Relaxed structures: Pca21 HfO2(110) on Cmc21 BaMgF4(010)

2 cells of HfO2(110) on 3 of BaMgF4(010), with [1-10] along [10-1]; the film is strained by −0.3% and −2.3% in the plane and +1.2% along its normal. The learned potential PET-MAD placed the film on the substrate, for up to three pairs of terminations. DFT then relaxed up to 6 Å on each side of the interface, with the rest of the substrate held and the rest of the film rigid, and the same atoms of each slab alone.

The interface (18 Ba, 72 F, 40 Hf, 18 Mg and 80 O atoms), relaxed in r2SCAN+rVV10:
228
Lattice="4.1085 5.7646 0 -8.217 5.7646 0 0 0 51.84" pbc="T T F"
F -2.054 4.315 6.697
F 2.054 4.315 6.697
F -2.054 10.079 6.697
F -6.163 7.196 7.073
F -2.054 7.196 7.073
F 2.054 7.196 7.073
Ba -4.111 2.891 7.561
Ba -0.003 2.891 7.561
Ba -4.111 8.656 7.561
Mg -6.162 5.606 8.138
Mg -2.054 5.606 8.138
Mg 2.055 5.606 8.138
F -4.109 5.572 8.309
F 0 5.572 8.309
F -4.109 11.337 8.309
F -2.055 3.886 9.219
F 2.054 3.886 9.219
F -2.055 9.651 9.219
F -6.163 6.726 9.771
F -2.054 6.726 9.771
F 2.054 6.726 9.771
F 0.001 2.664 10.6
F -4.108 8.429 10.6
F 0.001 8.429 10.6
Mg -2.053 2.69 10.742
Mg -6.161 8.455 10.742
Mg -2.053 8.455 10.742
Ba -4.109 5.752 11.57
Ba 0 5.752 11.57
Ba -4.109 11.516 11.57
F -2.054 4.199 11.929
F 2.054 4.199 11.929
F -2.054 9.963 11.929
F -2.054 1.515 12.297
F -6.163 7.279 12.297
F -2.054 7.279 12.297
F -4.108 4.397 13.819
F 0 4.397 13.819
F -4.109 10.162 13.819
F 0 1.317 14.187
F -4.108 7.081 14.187
F 0 7.081 14.187
Ba -2.054 2.869 14.545
Ba -6.163 8.634 14.545
Ba -2.054 8.634 14.545
Mg -4.109 5.569 15.372
Mg 0 5.569 15.372
Mg -4.109 11.334 15.372
F -6.163 5.54 15.496
F -2.054 5.54 15.496
F 2.054 5.54 15.496
F -4.109 3.819 16.301
F 0 3.819 16.301
F -4.109 9.584 16.301
F 0 0.937 16.937
F -4.108 6.702 16.937
F 0 6.702 16.937
F -2.054 2.657 17.742
F -6.163 8.422 17.742
F -2.054 8.422 17.742
Mg 0 2.687 17.866
Mg -4.108 8.452 17.866
Mg 0 8.452 17.866
Ba -6.163 5.752 18.692
Ba -2.054 5.752 18.692
Ba 2.054 5.752 18.692
F -4.108 4.199 19.051
F 0 4.199 19.051
F -4.108 9.963 19.051
F 0 1.515 19.419
F -4.108 7.279 19.419
F 0 7.279 19.419
F -6.163 4.397 20.941
F -2.054 4.397 20.941
F 2.054 4.397 20.941
F -6.163 7.081 21.309
F -2.054 7.081 21.309
F 2.054 7.081 21.309
Ba -0.02 2.835 21.695
Ba -4.1 8.629 21.651
Ba -0.009 8.638 21.683
Mg -6.123 5.564 22.512
Mg -2.079 5.588 22.536
Mg 2.063 5.596 22.465
F -4.1 5.514 22.564
F 0.027 5.535 22.619
F -4.093 11.356 22.583
F -2.199 9.519 23.339
F -1.904 3.945 23.635
F 2.144 4.069 23.736
F 2.161 6.959 23.82
F -6.121 6.838 24.003
F -2.048 6.638 24.193
F -0.072 8.566 24.503
Mg -2.361 2.642 25.047
F 0.152 2.745 24.984
F -4.027 8.27 25.005
Mg -1.983 8.479 25.017
Mg -5.997 8.447 25.145
Ba -0.098 0.141 25.463
Ba -0.048 5.248 25.567
F -6.268 4.399 25.881
Ba -4.175 5.853 26.271
F 1.64 6.941 26.254
F -2.308 3.962 26.474
F 2.633 4.091 26.494
F -6.428 7.144 26.577
F -1.267 7.412 26.598
O -0.511 4.977 28.205
O -0.479 1.256 28.294
O -4.518 4.202 28.297
O -4.658 7.716 28.285
O -2.676 6.153 28.487
O 1.419 3.305 28.579
Hf -0.702 6.972 28.632
Hf -2.536 4.136 28.723
Hf -4.817 9.709 28.661
Hf -6.772 7.078 28.753
O -3.002 10.702 28.811
O 1.102 7.862 28.944
O 2.245 5.272 29.698
O -1.941 8.184 29.653
Hf 0.506 4.216 30.133
Hf -5.547 4.29 30.129
Hf -3.615 7.027 30.107
Hf -1.442 1.384 30.158
O -1.46 3.564 30.397
O -5.609 6.417 30.409
O 0.522 2.007 30.542
O -3.552 4.883 30.513
O -0.361 6.121 30.474
O -4.453 8.956 30.488
O 1.424 7.588 31.904
O -2.695 10.458 31.896
O 1.391 4.208 31.974
O -2.722 7.087 31.969
O -0.712 8.955 32.031
O 3.398 6.066 32.057
Hf -2.76 3.897 32.198
Hf -6.87 6.773 32.204
Hf -0.626 6.903 32.332
Hf -4.727 9.778 32.336
O -1.142 4.928 32.817
O -5.256 7.81 32.827
O 0.06 2.306 33.287
O -4.051 5.187 33.281
Hf -1.615 1.167 33.789
Hf -5.724 4.049 33.789
Hf 0.504 4.153 33.923
Hf -3.604 7.035 33.923
O -2.514 3.053 34.13
O -6.622 5.935 34.13
O 0.504 6.326 34.061
O -3.604 9.208 34.061
O 2.509 4.783 34.16
O -1.6 7.666 34.16
O -0.743 1.219 35.629
O -4.852 4.101 35.629
O -0.713 4.582 35.596
O -4.822 7.464 35.596
O 1.266 3.063 35.694
O -2.842 5.946 35.694
Hf -0.785 6.675 35.836
Hf -4.894 9.557 35.836
Hf -2.763 3.879 35.967
Hf -6.871 6.761 35.967
O 0.821 7.695 36.494
O -3.287 10.577 36.494
O 2.032 5.072 36.927
O -2.076 7.954 36.927
Hf 0.356 3.932 37.45
Hf -3.753 6.814 37.45
Hf -1.633 1.153 37.584
Hf -5.742 4.036 37.584
O -1.633 3.327 37.721
O -5.742 6.209 37.721
O 0.371 1.784 37.82
O -3.737 4.667 37.82
O -0.543 5.818 37.79
O -4.652 8.7 37.79
O 1.227 3.985 39.289
O -2.881 6.867 39.289
O 1.258 7.347 39.256
O -2.851 10.229 39.256
O 3.237 5.829 39.354
O -0.871 8.711 39.354
Hf -2.923 3.676 39.496
Hf -7.031 6.558 39.496
Hf -0.792 6.644 39.627
Hf -4.901 9.526 39.627
O -1.316 4.695 40.154
O -5.425 7.578 40.154
O -0.105 2.068 40.598
O -4.213 4.951 40.598
Hf 2.298 6.697 41.062
Hf -1.811 9.58 41.062
Hf 0.372 3.931 41.212
Hf -3.737 6.814 41.212
O 0.33 6.083 41.375
O -3.779 8.965 41.375
O -2.667 2.832 41.46
O 2.351 4.568 41.508
O -6.775 5.714 41.46
O -1.757 7.45 41.508
O -0.898 0.905 42.919
O -5.006 3.787 42.919
O -0.864 4.315 42.904
O -4.973 7.197 42.904
O 1.137 2.867 42.998
O -2.972 5.749 42.998
Hf -0.928 6.414 43.316
Hf -5.036 9.297 43.316
Hf -2.896 3.671 43.351
Hf -7.005 6.553 43.351
O 0.729 7.451 43.735
O -3.379 10.333 43.735
Hf 0.128 3.696 44.648
O 2.026 4.735 44.631
Hf -3.98 6.578 44.648
O -2.083 7.617 44.631
Hf 2.401 6.755 44.695
Hf -1.707 9.637 44.695
O -1.786 3.049 44.97
O -5.894 5.932 44.97
O 0.173 1.578 45.134
O -3.935 4.461 45.134
O -0.484 5.513 45.084
O -4.592 8.395 45.084

The strained slab of Pca21 HfO2(110) alone (40 Hf and 80 O atoms), relaxed in r2SCAN+rVV10:
120
Lattice="4.1085 5.7646 0 -8.217 5.7646 0 0 0 30.24" pbc="T T F"
O -0.582 4.871 6.699
O -4.69 7.753 6.699
O -0.428 1.239 6.753
O -4.537 4.121 6.753
O 1.467 3.316 6.864
O -2.641 6.198 6.864
Hf -0.662 6.839 7.128
Hf -4.77 9.722 7.128
Hf -2.614 4.187 7.179
Hf -6.722 7.07 7.179
O 1.148 7.816 7.235
O -2.96 10.698 7.235
O 2.225 5.255 8.112
O -1.884 8.137 8.112
Hf -1.431 1.386 8.529
Hf 0.508 4.152 8.477
Hf -5.54 4.269 8.529
Hf -3.601 7.035 8.477
O -1.483 3.535 8.833
O -5.591 6.418 8.833
O 0.57 2.026 8.922
O -3.539 4.908 8.922
O -0.314 6.091 8.907
O -4.423 8.973 8.907
O 1.409 7.582 10.318
O -2.699 10.465 10.318
O 1.382 4.209 10.376
O -2.727 7.091 10.376
O 3.407 6.086 10.451
O -0.702 8.968 10.451
Hf -2.753 3.892 10.618
Hf -6.861 6.775 10.618
Hf -0.631 6.916 10.759
Hf -4.74 9.798 10.759
O -1.15 4.945 11.241
O -5.258 7.828 11.241
O 0.057 2.315 11.695
O -4.051 5.197 11.695
Hf -1.615 1.178 12.197
Hf -5.724 4.061 12.197
Hf 0.504 4.164 12.331
Hf -3.604 7.046 12.331
O -2.514 3.064 12.538
O -6.622 5.947 12.538
O 0.504 6.338 12.469
O -3.604 9.22 12.469
O 2.509 4.795 12.568
O -1.6 7.677 12.568
O -0.743 1.231 14.037
O -4.852 4.113 14.037
O -0.713 4.593 14.003
O -4.822 7.476 14.003
O 1.266 3.075 14.101
O -2.842 5.957 14.101
Hf -0.785 6.686 14.244
Hf -4.894 9.569 14.244
Hf -2.763 3.89 14.374
Hf -6.871 6.772 14.374
O 0.822 7.706 14.901
O -3.287 10.588 14.901
O 2.032 5.083 15.335
O -2.076 7.965 15.335
Hf 0.356 3.944 15.857
Hf -3.753 6.826 15.857
Hf -1.633 1.165 15.991
Hf -5.742 4.047 15.991
O -1.633 3.338 16.129
O -5.742 6.221 16.129
O 0.371 1.796 16.228
O -3.737 4.678 16.228
O -0.543 5.83 16.198
O -4.651 8.712 16.198
O 1.227 3.996 17.697
O -2.881 6.878 17.697
O 1.258 7.359 17.663
O -2.851 10.241 17.663
O 3.237 5.84 17.762
O -0.871 8.723 17.762
Hf -2.923 3.687 17.904
Hf -7.031 6.569 17.904
Hf -0.792 6.655 18.035
Hf -4.901 9.538 18.035
O -1.316 4.707 18.562
O -5.425 7.589 18.562
O -0.105 2.08 19.006
O -4.213 4.962 19.006
Hf 2.298 6.709 19.47
Hf -1.811 9.591 19.47
Hf 0.372 3.943 19.619
Hf -3.737 6.825 19.619
O 0.33 6.094 19.782
O -3.779 8.977 19.782
O -2.667 2.843 19.868
O 2.351 4.579 19.916
O -6.775 5.726 19.868
O -1.757 7.462 19.916
O -0.897 0.916 21.327
O -5.006 3.799 21.327
O -0.864 4.326 21.312
O -4.972 7.208 21.312
O 1.137 2.878 21.406
O -2.972 5.76 21.406
Hf -0.928 6.426 21.724
Hf -5.036 9.308 21.724
Hf -2.896 3.682 21.759
Hf -7.004 6.565 21.759
O 0.729 7.462 22.142
O -3.379 10.345 22.142
O 2.026 4.747 23.039
O -2.083 7.629 23.039
Hf 0.128 3.707 23.055
Hf -3.98 6.59 23.055
Hf 2.401 6.766 23.103
Hf -1.707 9.648 23.103
O -1.786 3.061 23.378
O -5.894 5.943 23.378
O 0.173 1.59 23.542
O -3.935 4.472 23.542
O -0.483 5.524 23.492
O -4.592 8.406 23.492

The interface (18 Ba, 72 F, 40 Hf, 18 Mg and 80 O atoms), relaxed in r2SCAN+rVV10:
228
Lattice="4.1085 5.7646 0 -8.217 5.7646 0 0 0 53.76" pbc="T T F"
F -2.054 4.315 7.226
F 2.054 4.315 7.226
F -2.054 10.079 7.226
F -6.163 7.196 7.601
F -2.054 7.196 7.601
F 2.054 7.196 7.601
Ba -4.111 2.891 8.089
Ba -0.003 2.891 8.089
Ba -4.111 8.656 8.089
Mg -6.162 5.606 8.666
Mg -2.054 5.606 8.666
Mg 2.055 5.606 8.666
F -4.109 5.572 8.837
F 0 5.572 8.837
F -4.109 11.337 8.837
F -2.055 3.886 9.747
F 2.054 3.886 9.747
F -2.055 9.651 9.747
F -6.163 6.726 10.299
F -2.054 6.726 10.299
F 2.054 6.726 10.299
F 0.001 2.664 11.128
F -4.108 8.429 11.128
F 0.001 8.429 11.128
Mg -2.053 2.69 11.27
Mg -6.161 8.455 11.27
Mg -2.053 8.455 11.27
Ba -4.109 5.752 12.098
Ba 0 5.752 12.098
Ba -4.109 11.516 12.098
F -2.054 4.199 12.457
F 2.054 4.199 12.457
F -2.054 9.963 12.457
F -2.054 1.515 12.825
F -6.163 7.279 12.825
F -2.054 7.279 12.825
F -4.108 4.397 14.347
F 0 4.397 14.347
F -4.109 10.162 14.347
F 0 1.317 14.715
F -4.108 7.081 14.715
F 0 7.081 14.715
Ba -2.054 2.869 15.074
Ba -6.163 8.634 15.074
Ba -2.054 8.634 15.074
Mg -4.109 5.569 15.9
Mg 0 5.569 15.9
Mg -4.109 11.334 15.9
F -6.163 5.54 16.024
F -2.054 5.54 16.024
F 2.054 5.54 16.024
F -4.109 3.819 16.83
F 0 3.819 16.83
F -4.109 9.584 16.83
F 0 0.937 17.465
F -4.108 6.702 17.465
F 0 6.702 17.465
F -2.054 2.657 18.27
F -6.163 8.422 18.27
F -2.054 8.422 18.27
Mg 0 2.687 18.394
Mg -4.108 8.452 18.394
Mg 0 8.452 18.394
Ba -6.163 5.752 19.221
Ba -2.054 5.752 19.221
Ba 2.054 5.752 19.221
F -4.108 4.199 19.579
F 0 4.199 19.579
F -4.108 9.963 19.579
F 0 1.515 19.947
F -4.108 7.279 19.947
F 0 7.279 19.947
F -6.163 4.397 21.469
F -2.054 4.397 21.469
F 2.054 4.397 21.469
F -6.163 7.081 21.837
F -2.054 7.081 21.837
F 2.054 7.081 21.837
Ba -4.134 8.604 22.224
Ba 0.014 8.625 22.162
Ba -0.003 2.854 22.265
F -0.009 5.514 23.048
Mg -6.156 5.599 22.986
Mg -2.009 5.569 23.027
F -4.099 5.566 23.052
Mg 1.999 5.583 23.06
F -4.086 11.291 23.166
F -2.199 3.789 23.943
F 2.136 3.936 24.141
F -1.968 9.812 24.235
F -6.079 6.916 24.389
F -2.076 6.856 24.504
F 2.047 6.705 24.644
F -0.013 2.622 25.216
F -4.081 8.559 25.537
Mg -1.977 2.68 25.593
Mg -1.989 8.444 25.639
Mg 1.908 2.695 25.683
F 0.023 8.316 25.689
Ba -4.163 5.664 25.885
Ba -4.093 11.222 26.045
F -2.039 4.332 26.526
F -6.369 6.955 26.861
F 2.005 4.199 27.035
F -2.389 7.233 27.084
F -1.791 9.818 27.051
F -1.621 1.466 27.183
Ba -0.125 5.881 27.226
O -4.184 5.714 28.419
O 0.128 3.105 28.551
O 3.611 5.202 29.096
Hf -0.827 1.473 29.23
Hf -5.065 4.126 29.232
Hf -2.858 7.076 29.18
O -0.719 7.868 29.158
Hf 1.751 4.032 29.349
O -1.723 5.436 29.396
O 1.385 6.327 29.406
O -5.556 8.051 29.398
O -2.847 9.193 29.48
O 0.477 1.029 30.811
O -3.699 3.788 30.753
O -1.585 2.46 30.882
O 0.449 4.242 30.914
O -5.688 5.294 30.888
Hf 0.488 7.417 30.92
O -3.629 6.978 30.984
Hf -3.607 10.416 30.958
Hf -1.629 4.554 31.154
Hf -5.7 7.346 31.243
O -5.34 9.473 31.467
O -1.065 6.471 31.768
O 1.811 6.217 32.155
O -2.366 9.078 32.162
Hf -0.648 1.582 32.69
Hf -4.748 4.401 32.69
Hf 1.315 4.383 32.828
Hf -2.739 7.231 32.858
O 1.382 2.221 32.966
O -2.762 5.053 32.954
O 0.267 8.339 33.011
O -3.848 11.222 32.993
O -0.668 3.716 33.066
O -4.771 6.591 33.086
O -1.51 1.529 34.523
O 2.568 3.931 34.49
O -5.618 4.412 34.523
O -1.54 6.814 34.49
O 0.589 5.45 34.588
O -3.52 8.332 34.588
Hf -1.468 4.721 34.731
Hf -5.576 7.603 34.731
Hf 0.51 7.517 34.861
Hf -3.599 10.399 34.861
O -3.075 3.701 35.388
O -7.183 6.583 35.388
O -0.177 3.442 35.822
O -4.286 6.324 35.822
Hf 1.5 4.581 36.344
Hf -2.609 7.463 36.344
Hf -0.62 1.595 36.478
Hf -4.728 4.478 36.478
O 3.489 5.186 36.616
O -0.62 8.069 36.616
O -1.71 5.577 36.685
O 1.484 6.729 36.715
O -5.819 8.46 36.685
O -2.624 9.611 36.715
O 0.598 1.166 38.151
O -1.382 2.684 38.248
O -3.511 4.048 38.151
O 0.628 4.529 38.184
O -5.491 5.567 38.248
O -3.481 7.411 38.184
Hf 0.67 7.72 38.391
Hf -3.439 10.602 38.391
Hf -1.461 4.752 38.522
Hf -5.57 7.634 38.522
O -0.937 6.7 39.049
O -5.046 9.583 39.049
O 1.96 6.441 39.482
O -2.148 9.323 39.482
Hf -0.471 1.816 40.005
Hf -4.58 4.698 40.005
Hf 1.518 4.595 40.139
Hf -2.591 7.477 40.139
O 1.518 2.421 40.276
O -3.681 2.812 40.345
O -2.591 5.303 40.276
O -7.79 5.694 40.345
O -0.487 3.964 40.375
O -4.595 6.846 40.375
O 2.738 4.161 41.813
O -1.37 7.043 41.813
O -1.34 1.76 41.856
O -5.449 4.642 41.856
O 0.752 5.685 41.904
O -3.356 8.568 41.904
Hf -1.302 4.939 42.023
Hf -5.41 7.821 42.023
Hf 0.713 7.772 42.164
Hf -3.395 10.654 42.164
O -2.878 3.938 42.767
O -6.987 6.82 42.767
O 0 3.634 43.107
O -4.109 6.516 43.107
Hf 1.647 4.804 43.652
Hf -2.462 7.686 43.652
Hf -0.423 1.874 43.976
Hf -4.532 4.756 43.976
O 3.651 5.453 43.96
O -1.441 5.821 43.99
O -0.458 8.335 43.96
O -5.55 8.703 43.99
O 1.645 6.934 44.065
O -2.464 9.817 44.065
O 0.805 4.598 45.425
O -3.303 7.48 45.425
O 0.811 1.412 45.596
O -1.322 2.837 45.644
O -3.298 4.295 45.596
O -5.431 5.72 45.644
Hf 0.804 8.026 45.561
Hf -3.304 10.909 45.561
Hf -1.094 5.002 45.713
Hf -5.202 7.884 45.713
O -0.397 6.753 46.523
O -4.506 9.635 46.523

The strained slab of Pca21 HfO2(110) alone (40 Hf and 80 O atoms), relaxed in r2SCAN+rVV10:
120
Lattice="4.1085 5.7646 0 -8.217 5.7646 0 0 0 32" pbc="T T F"
O -0.044 2.903 6.926
O -4.152 5.786 6.926
Hf 1.358 4.155 7.726
Hf -2.751 7.037 7.726
O 3.349 5.069 7.812
O 1.313 6.436 7.845
O -0.76 7.951 7.812
O -2.796 9.318 7.845
Hf -0.87 1.357 7.879
Hf -4.979 4.239 7.879
O -1.702 5.398 8.021
O -5.81 8.28 8.021
O 0.448 0.944 9.368
O -3.66 3.826 9.368
O -1.59 2.437 9.474
O 0.478 4.179 9.455
O -5.698 5.319 9.474
O -3.63 7.061 9.456
Hf 0.455 7.433 9.466
Hf -3.653 10.315 9.467
Hf -1.639 4.527 9.78
Hf -5.747 7.409 9.78
O -1.058 6.449 10.353
O -5.167 9.331 10.353
O 1.813 6.159 10.659
O -2.295 9.041 10.659
Hf -0.655 1.536 11.269
Hf -4.764 4.419 11.269
Hf 1.357 4.356 11.411
Hf -2.751 7.238 11.411
O 1.336 2.183 11.533
O -2.773 5.066 11.533
O -0.658 3.716 11.626
O -4.766 6.598 11.626
O 0.282 8.335 11.578
O -3.827 11.217 11.578
O -1.516 1.524 13.088
O 2.562 3.926 13.055
O -5.624 4.406 13.088
O -1.546 6.808 13.055
O 0.583 5.444 13.153
O -3.526 8.326 13.153
Hf -1.474 4.715 13.295
Hf -5.583 7.597 13.295
Hf 0.504 7.511 13.426
Hf -3.605 10.394 13.426
O -3.081 3.696 13.953
O -7.189 6.578 13.953
O -0.183 3.436 14.386
O -4.292 6.319 14.386
Hf 1.493 4.575 14.909
Hf -2.615 7.458 14.909
Hf -0.626 1.59 15.043
Hf -4.734 4.472 15.043
O 3.482 5.181 15.181
O -1.716 5.572 15.249
O -0.626 8.063 15.181
O -5.825 8.454 15.249
O 1.478 6.724 15.28
O -2.631 9.606 15.28
O 0.591 1.161 16.715
O -3.517 4.043 16.715
O 0.622 4.523 16.748
O -3.487 7.405 16.748
O -1.388 2.679 16.813
O -5.497 5.561 16.813
Hf 0.664 7.714 16.955
Hf -3.445 10.597 16.955
Hf -1.467 4.746 17.086
Hf -5.576 7.628 17.086
O -0.943 6.695 17.613
O -5.052 9.577 17.613
O 1.954 6.436 18.046
O -2.154 9.318 18.046
Hf -0.477 1.81 18.569
Hf -4.586 4.692 18.569
Hf 1.512 4.589 18.703
Hf -2.597 7.471 18.703
O 1.512 2.416 18.841
O -2.597 5.298 18.841
O -3.687 2.807 18.91
O -0.493 3.958 18.94
O -7.796 5.689 18.91
O -4.601 6.84 18.94
O -1.347 1.754 20.421
O 2.732 4.155 20.378
O -5.455 4.637 20.421
O -1.376 7.038 20.378
O 0.746 5.68 20.468
O -3.362 8.562 20.468
Hf -1.308 4.933 20.588
Hf -5.416 7.816 20.588
Hf 0.707 7.767 20.728
Hf -3.402 10.649 20.728
O -2.884 3.932 21.332
O -6.993 6.814 21.332
O -0.006 3.629 21.672
O -4.115 6.511 21.672
Hf 1.641 4.798 22.217
Hf -2.468 7.681 22.217
Hf -0.429 1.868 22.54
Hf -4.538 4.75 22.54
O 3.645 5.447 22.525
O -0.464 8.329 22.525
O -1.447 5.815 22.555
O 1.639 6.929 22.63
O -5.556 8.698 22.555
O -2.47 9.811 22.63
O 0.799 4.592 23.989
O -3.309 7.474 23.989
Hf 0.798 8.021 24.126
Hf -3.31 10.903 24.126
O 0.805 1.407 24.161
O -1.328 2.832 24.209
O -3.304 4.289 24.161
O -5.437 5.714 24.209
Hf -1.1 4.997 24.278
Hf -5.208 7.879 24.278
O -0.403 6.747 25.088
O -4.512 9.63 25.088
